Relaxed surfaces of BiO4N (Pcca)

Miller indices refer to the conventional cell with roughly a = 5.6 Å, b = 10.8 Å, c = 5.6 Å. A slab's termination, or an adsorbate's site, needn't be the most stable one. Unless it was free, the lattice is the bulk crystal's, which may come from another functional.

A (010) slab (8 Bi, 8 N and 32 O atoms), relaxed in r2SCAN+rVV10:
48
Lattice="5.63 0 0 0 5.6457 0 0 0 32.7823" pbc="T T F"
O 0 1.411 7.205
O 2.815 4.234 7.205
N 0 1.411 8.397
N 2.815 4.234 8.397
O 4.86 0.638 9.086
O 0.77 2.185 9.086
O 3.585 3.461 9.086
O 2.045 5.008 9.086
Bi 2.815 1.411 10.557
Bi 0 4.234 10.557
O 1.411 0.078 11.777
O 4.219 2.745 11.777
O 1.404 2.901 11.777
O 4.226 5.568 11.777
Bi 0 1.411 12.996
Bi 2.815 4.234 12.996
O 3.576 0.633 14.448
O 2.054 2.189 14.448
O 4.869 3.456 14.448
O 0.761 5.012 14.448
N 2.815 1.411 15.129
N 0 4.234 15.129
O 2.815 1.411 16.327
O 0 4.234 16.327
O 0 1.411 16.455
O 2.815 4.234 16.455
N 0 1.411 17.653
N 2.815 4.234 17.653
O 4.869 0.633 18.334
O 0.761 2.189 18.334
O 3.576 3.456 18.334
O 2.054 5.012 18.334
Bi 2.815 1.411 19.787
Bi 0 4.234 19.787
O 1.404 0.078 21.005
O 4.226 2.745 21.005
O 1.411 2.901 21.005
O 4.219 5.568 21.005
Bi 0 1.411 22.225
Bi 2.815 4.234 22.225
O 3.585 0.638 23.697
O 2.045 2.185 23.697
O 4.86 3.461 23.697
O 0.77 5.008 23.697
N 2.815 1.411 24.385
N 0 4.234 24.385
O 2.815 1.411 25.577
O 0 4.234 25.577

A (010) slab (12 Bi, 12 N and 48 O atoms), relaxed in r2SCAN+rVV10 with the first 28 atoms held:
72
Lattice="5.63 0 0 0 5.6457 0 0 0 42.0055" pbc="T T F"
O 2.815 1.411 16.329
O 0 4.234 16.329
O 0 1.411 16.453
O 2.815 4.234 16.453
N 0 1.411 17.651
N 2.815 4.234 17.651
O 4.869 0.633 18.332
O 0.76 2.189 18.332
O 3.575 3.456 18.332
O 2.054 5.012 18.332
Bi 2.815 1.411 19.784
Bi 0 4.234 19.784
O 1.407 0.08 21.003
O 4.222 2.743 21.003
O 1.407 2.902 21.003
O 4.222 5.566 21.003
Bi 0 1.411 22.221
Bi 2.815 4.234 22.221
O 3.575 0.633 23.674
O 2.054 2.189 23.674
O 4.869 3.456 23.674
O 0.76 5.012 23.674
N 2.815 1.411 24.355
N 0 4.234 24.355
O 2.815 1.411 25.552
O 0 4.234 25.552
O 0 1.411 25.676
O 2.815 4.234 25.676
O 0 1.411 7.208
O 2.815 4.234 7.208
N 0 1.411 8.4
N 2.815 4.234 8.4
O 4.86 0.638 9.089
O 0.77 2.185 9.089
O 3.585 3.461 9.089
O 2.045 5.007 9.089
Bi 2.815 1.411 10.559
Bi 0 4.234 10.559
O 1.41 0.078 11.778
O 4.22 2.744 11.778
O 1.405 2.901 11.778
O 4.225 5.567 11.778
Bi 0 1.411 12.997
Bi 2.815 4.234 12.997
O 3.575 0.633 14.451
O 2.055 2.189 14.451
O 4.87 3.456 14.451
O 0.76 5.012 14.451
N 2.815 1.411 15.131
N 0 4.234 15.131
N 0 1.411 26.874
N 2.815 4.234 26.874
O 4.87 0.633 27.555
O 0.76 2.189 27.555
O 3.575 3.456 27.555
O 2.055 5.012 27.555
Bi 2.815 1.411 29.009
Bi 0 4.234 29.009
O 1.405 0.078 30.227
O 4.225 2.744 30.227
O 1.41 2.901 30.227
O 4.22 5.567 30.227
Bi 0 1.411 31.447
Bi 2.815 4.234 31.447
O 3.585 0.638 32.917
O 2.045 2.185 32.917
O 4.86 3.461 32.917
O 0.77 5.007 32.917
N 2.815 1.411 33.605
N 0 4.234 33.605
O 2.815 1.411 34.798
O 0 4.234 34.798
